Relaxed point defects in KCuMgTe2 (P3m1)

Each is one defect in a periodic cell, named by the atoms that it adds and removes. Nearby atoms may have rearranged, and its site needn't be the most stable one. Unless it was free, the lattice is the bulk crystal's, which may come from another functional.

One interstitial H atom (Cu10HK10Mg10Te20, charge +1), loosely relaxed in r2SCAN:
51
Lattice="-6.716 -3.8775 -8.6696 -6.716 -3.8775 8.6696 -8.9546 7.755 0" pbc="T T T"
K -15.699 3.854 -8.57
Te -11.225 -1.336 -6.185
Te -6.784 -1.315 -6.06
Te -13.469 2.514 -6.08
Mg -9.053 -2.658 -5.053
Mg -15.764 1.243 -5.06
Mg -11.202 1.209 -5.053
Mg -13.527 5.093 -5.119
Cu -6.839 -1.229 -3.046
Cu -13.432 2.454 -2.988
Cu -8.952 2.524 -2.928
Cu -8.992 -5.193 -2.56
Cu -15.707 -1.308 -2.624
Cu -11.221 -1.316 -2.576
H -12.116 5.925 -2.39
Te -11.214 -6.476 -2.269
Te -4.752 -2.742 -2.327
Te -13.448 -2.588 -2.29
Te -8.97 -2.602 -2.292
Te -15.692 1.289 -2.296
Te -11.189 1.276 -2.308
Te -6.717 1.29 -2.31
Te -8.917 5.11 -2.271
K -4.521 -0.031 0.015
K -11.223 3.852 0.026
K -15.691 -3.862 0.098
K -11.214 -3.875 0.14
K -17.933 -0.025 0.118
K -13.439 0.002 0.074
K -8.96 0.007 0.058
K -6.716 3.832 0.073
K -6.863 -3.951 0.194
Te -6.732 -1.293 2.504
Te -13.46 2.589 2.506
Te -8.984 2.568 2.496
Te -11.243 6.427 2.48
Te -15.701 -1.314 2.566
Te -11.226 -1.281 2.594
Te -8.991 -5.183 2.774
Mg -13.458 -2.584 3.629
Mg -4.513 -2.59 3.621
Mg -8.957 -2.486 3.646
Mg -15.603 1.243 3.64
Mg -11.217 1.339 3.618
Mg -6.749 1.29 3.608
Cu -17.461 2.842 5.548
Cu -11.235 -1.3 5.642
Cu -6.727 -1.294 6.14
Cu -13.424 2.572 6.101
Te -8.988 -2.526 6.407
Te -11.2 1.264 6.376

One interstitial H atom (Cu10HK10Mg10Te20, charge -1), loosely relaxed in r2SCAN:
51
Lattice="-6.716 -3.8775 -8.6696 -6.716 -3.8775 8.6696 -8.9546 7.755 0" pbc="T T T"
Te -13.264 2.48 -6.315
Te -11.011 -1.407 -5.958
Mg -8.552 -2.838 -5.041
Mg -11.106 1.258 -5.025
Mg -15.586 1.679 -4.984
Mg -13.741 4.897 -4.969
H -15.627 3.837 -4.684
Cu -15.663 -1.348 -3.067
Cu -11.204 -1.286 -3.071
Cu -15.637 3.859 -3.074
Cu -8.89 2.539 -2.56
Cu -6.667 -1.346 -2.432
Cu -17.824 2.568 -2.434
Te -13.398 -2.569 -2.283
Te -11.084 1.225 -2.303
Te -20.099 1.288 -2.339
Te -6.641 1.263 -2.341
Te -8.946 5.137 -2.29
Te -8.948 -2.583 -2.236
Te -15.628 1.246 -2.231
Te -13.395 5.149 -2.199
K -22.321 -0.038 0.013
K -13.344 0.018 0.002
K -11.173 3.743 0.016
K -15.677 -3.87 0.052
K -11.127 -3.868 0.069
K -17.845 0.003 0.056
K -4.438 0.029 0.07
K -8.886 0.058 0.118
K -6.66 3.774 0.097
K -15.664 3.799 0.255
Te -13.373 -5.111 2.341
Te -11.204 6.351 2.316
Te -15.611 -1.305 2.475
Te -11.126 -1.28 2.506
Te -6.693 -1.307 2.537
Te -13.398 2.53 2.562
Te -17.993 2.487 2.739
Te -8.884 2.693 2.722
Mg -13.38 -2.596 3.555
Mg -8.932 -2.615 3.627
Mg -15.653 1.233 3.627
Mg -11.123 1.288 3.628
Mg -6.644 1.284 3.639
Mg -13.374 5.151 3.567
Cu -17.888 2.589 5.604
Cu -11.12 -1.318 6.101
Cu -6.672 -1.27 6.079
Cu -13.416 2.541 6.052
Te -8.885 -2.607 6.379
Te -11.163 1.27 6.383

One interstitial H atom (Cu10HK10Mg10Te20, atomic moments summing to 0.6 μB), loosely relaxed in r2SCAN:
51
Lattice="-6.716 -3.8775 -8.6696 -6.716 -3.8775 8.6696 -8.9546 7.755 0" pbc="T T T"
K -15.687 3.851 -8.592
Te -11.212 -1.362 -6.235
Te -6.751 -1.339 -6.056
Te -13.474 2.53 -6.061
Mg -9.038 -2.649 -5.054
Mg -15.758 1.233 -5.059
Mg -11.209 1.186 -5.093
Mg -13.511 5.088 -4.888
Cu -6.898 -1.298 -3.036
Cu -13.52 2.419 -3.018
Cu -8.92 2.57 -2.936
Cu -11.243 -1.243 -2.552
Cu -8.978 -5.179 -2.528
Cu -15.734 -1.35 -2.523
Te -11.199 1.334 -2.353
Te -9.077 -2.596 -2.294
Te -13.445 -2.537 -2.315
Te -15.748 1.201 -2.291
Te -6.723 1.248 -2.346
Te -20.149 1.29 -2.296
Te -13.98 4.848 -2.227
H -11.975 6.003 -2.133
K -4.419 -0.167 -0.188
K -11.299 4.021 -0.181
K -8.968 0.019 0.015
K -15.657 -3.862 0.114
K -11.243 -3.885 0.149
K -17.969 -0.051 0.135
K -13.419 0.052 0.057
K -6.705 3.797 0.062
K -6.987 -4.022 0.237
Te -6.717 -1.278 2.448
Te -9.002 2.581 2.438
Te -13.434 2.61 2.468
Te -11.219 6.44 2.478
Te -15.693 -1.295 2.56
Te -11.207 -1.284 2.591
Te -9.012 -5.204 2.849
Mg -13.454 -2.604 3.6
Mg -4.502 -2.569 3.586
Mg -8.911 -2.498 3.639
Mg -15.581 1.285 3.642
Mg -11.209 1.348 3.607
Mg -6.764 1.304 3.568
Cu -11.226 -1.336 5.652
Cu -17.499 2.819 5.733
Cu -6.661 -1.218 6.12
Cu -13.341 2.59 6.104
Te -8.902 -2.433 6.373
Te -11.189 1.215 6.37
Te -15.513 1.259 6.372
